Relaxed structures: Fm-3m TiN(100) on I-42d SiO2(001)

5 cells of TiN(100) on 2 of SiO2(001), with [031] along [110]; the film is strained by +3.2% and +3.2% in the plane and −1.1% along its normal. The learned potential PET-MAD placed the film on the substrate, for up to three pairs of terminations. DFT then relaxed up to 6 Å on each side of the interface, with the rest of the substrate held and the rest of the film rigid, and the same atoms of each slab alone.

The interface (30 N, 40 O, 20 Si and 30 Ti atoms), relaxed in r2SCAN+rVV10:
120
Lattice="4.8856 4.8856 0 -4.8856 4.8856 0 0 0 43.2" pbc="T T F"
O -2.706 3.161 6.581
O 2.179 3.161 6.581
Si -2.2 4.274 7.468
Si 2.685 4.274 7.468
O -0.682 4.529 7.883
O 4.204 4.529 7.883
O -3.099 5.303 8.328
O 1.787 5.303 8.328
Si -4.553 5.085 9.007
Si 0.332 5.085 9.007
O -0.258 1.563 9.622
O -0.257 6.449 9.622
O 0.553 3.999 10.182
O 0.553 8.884 10.182
Si 0.057 2.606 10.815
Si 0.057 7.491 10.815
O 1.199 1.95 11.746
O -1.257 2.931 11.683
O 1.199 6.835 11.746
O -1.257 7.817 11.683
Si -2.443 2.443 12.649
Si 2.443 2.443 12.649
O -2.97 3.664 13.561
O 1.916 3.664 13.561
O -1.916 6.107 13.561
O 2.97 6.107 13.561
Si -2.443 4.886 14.473
Si 2.443 4.886 14.473
O -1.221 4.358 15.385
O 3.664 4.359 15.385
O -3.664 5.413 15.385
O 1.221 5.413 15.385
Si 0 0 16.297
Si 0 4.886 16.297
O -0.527 1.221 17.21
O 0.527 3.664 17.21
O -0.527 6.107 17.21
O 0.527 8.55 17.21
Si 0 2.443 18.122
Si 0 7.329 18.122
O 1.222 1.815 18.946
O -1.188 3.067 18.997
O 1.254 6.95 19.088
O -1.216 7.686 19.139
Si 2.32 2.424 19.945
Si -2.334 2.481 19.961
O 1.721 3.791 20.56
O 3.171 6.031 20.649
O -2.603 3.599 21.089
O -2.408 6.23 21.126
Si 2.337 4.941 21.508
Si -2.594 4.907 22.029
O 1.069 5.809 22.056
O 3.316 4.198 22.559
O -3.923 4.787 22.947
O -1.34 5.035 23.062
Si 0.105 5.724 23.35
Si -0.378 9.052 23.699
O -0.057 7.285 23.98
O 0.872 4.669 24.295
Ti 1.071 4.215 26.06
Ti 3.99 5.26 26.128
N 0.092 2.319 26.155
N 2.965 3.263 26.191
N -3.751 4.262 26.205
N -0.954 5.276 26.234
N 2.094 6.29 26.194
Ti 0.1 7.2 26.216
Ti -1.868 3.319 26.289
Ti -2.841 6.232 26.288
N -1.864 3.304 28.24
N 1.061 4.28 28.211
N 4.004 5.252 28.218
N -2.845 6.228 28.241
N 0.086 7.211 28.229
Ti 0.09 2.311 28.266
Ti 2.99 3.351 28.252
Ti -3.872 4.257 28.256
Ti -0.834 5.274 28.265
Ti 2.063 6.198 28.251
Ti -1.842 3.286 30.328
Ti 1.078 4.284 30.34
Ti 3.976 5.25 30.33
Ti -2.863 6.242 30.327
Ti 0.093 7.2 30.312
N 0.091 2.325 30.362
N 3.019 3.295 30.354
N -3.818 4.275 30.355
N -0.891 5.251 30.359
N 2.042 6.233 30.355
Ti 0.089 2.32 32.44
N -1.867 3.301 32.417
Ti 3.02 3.297 32.44
Ti -3.819 4.274 32.44
N 1.065 4.278 32.417
Ti -0.888 5.251 32.44
N 3.996 5.255 32.417
N -2.844 6.232 32.417
Ti 2.043 6.228 32.44
N 0.087 7.209 32.417
N 0.087 2.324 34.523
Ti -1.867 3.299 34.502
N 3.018 3.301 34.523
N -3.821 4.278 34.523
Ti 1.065 4.276 34.502
N -0.89 5.255 34.523
Ti 3.996 5.253 34.502
Ti -2.844 6.23 34.502
N 2.041 6.232 34.523
Ti 0.088 7.207 34.502
Ti 0.087 2.323 36.473
Ti 3.018 3.3 36.473
Ti -3.821 4.277 36.473
Ti -0.89 5.255 36.473
Ti 2.041 6.232 36.473
N -1.866 3.302 36.625
N 1.066 4.279 36.625
N 3.997 5.256 36.625
N -2.843 6.233 36.625
N 0.089 7.21 36.625

The strained slab of Fm-3m TiN(100) alone (30 N and 30 Ti atoms), relaxed in r2SCAN+rVV10:
60
Lattice="4.8856 4.8856 0 -4.8856 4.8856 0 0 0 24" pbc="T T F"
N 0.084 2.327 6.761
N 3.015 3.305 6.761
N -3.825 4.282 6.761
N -0.893 5.259 6.761
N 2.038 6.236 6.761
Ti -1.871 3.304 6.91
Ti 1.061 4.281 6.91
Ti 3.992 5.258 6.91
Ti -2.848 6.235 6.91
Ti 0.084 7.212 6.91
Ti 0.084 2.327 8.896
N -1.871 3.304 8.857
Ti 3.015 3.304 8.896
Ti -3.825 4.282 8.896
N 1.061 4.281 8.857
Ti -0.893 5.259 8.896
N 3.992 5.258 8.857
N -2.848 6.236 8.857
Ti 2.038 6.236 8.896
N 0.084 7.213 8.857
Ti -1.871 3.305 10.944
Ti 1.06 4.282 10.944
Ti 3.992 5.259 10.944
Ti -2.848 6.236 10.944
Ti 0.083 7.213 10.944
N 0.083 2.328 10.98
N 3.015 3.305 10.98
N -3.825 4.282 10.98
N -0.894 5.259 10.98
N 2.038 6.236 10.98
N -1.872 3.307 13.031
N 1.06 4.284 13.031
N 3.991 5.261 13.031
N -2.849 6.238 13.031
N 0.082 7.215 13.031
Ti 0.084 2.326 13.054
Ti 3.015 3.303 13.054
Ti -3.824 4.28 13.054
Ti -0.893 5.257 13.054
Ti 2.038 6.235 13.054
N 0.082 2.33 15.136
Ti -1.872 3.305 15.116
N 3.013 3.307 15.136
N -3.826 4.284 15.136
Ti 1.06 4.282 15.116
N -0.895 5.261 15.136
Ti 3.991 5.259 15.116
Ti -2.849 6.237 15.116
N 2.036 6.238 15.136
Ti 0.083 7.214 15.116
Ti 0.082 2.329 17.087
Ti 3.013 3.307 17.087
Ti -3.826 4.284 17.087
Ti -0.895 5.261 17.087
Ti 2.036 6.238 17.087
N -1.871 3.308 17.239
N 1.061 4.285 17.239
N 3.992 5.262 17.239
N -2.848 6.239 17.239
N 0.084 7.216 17.239
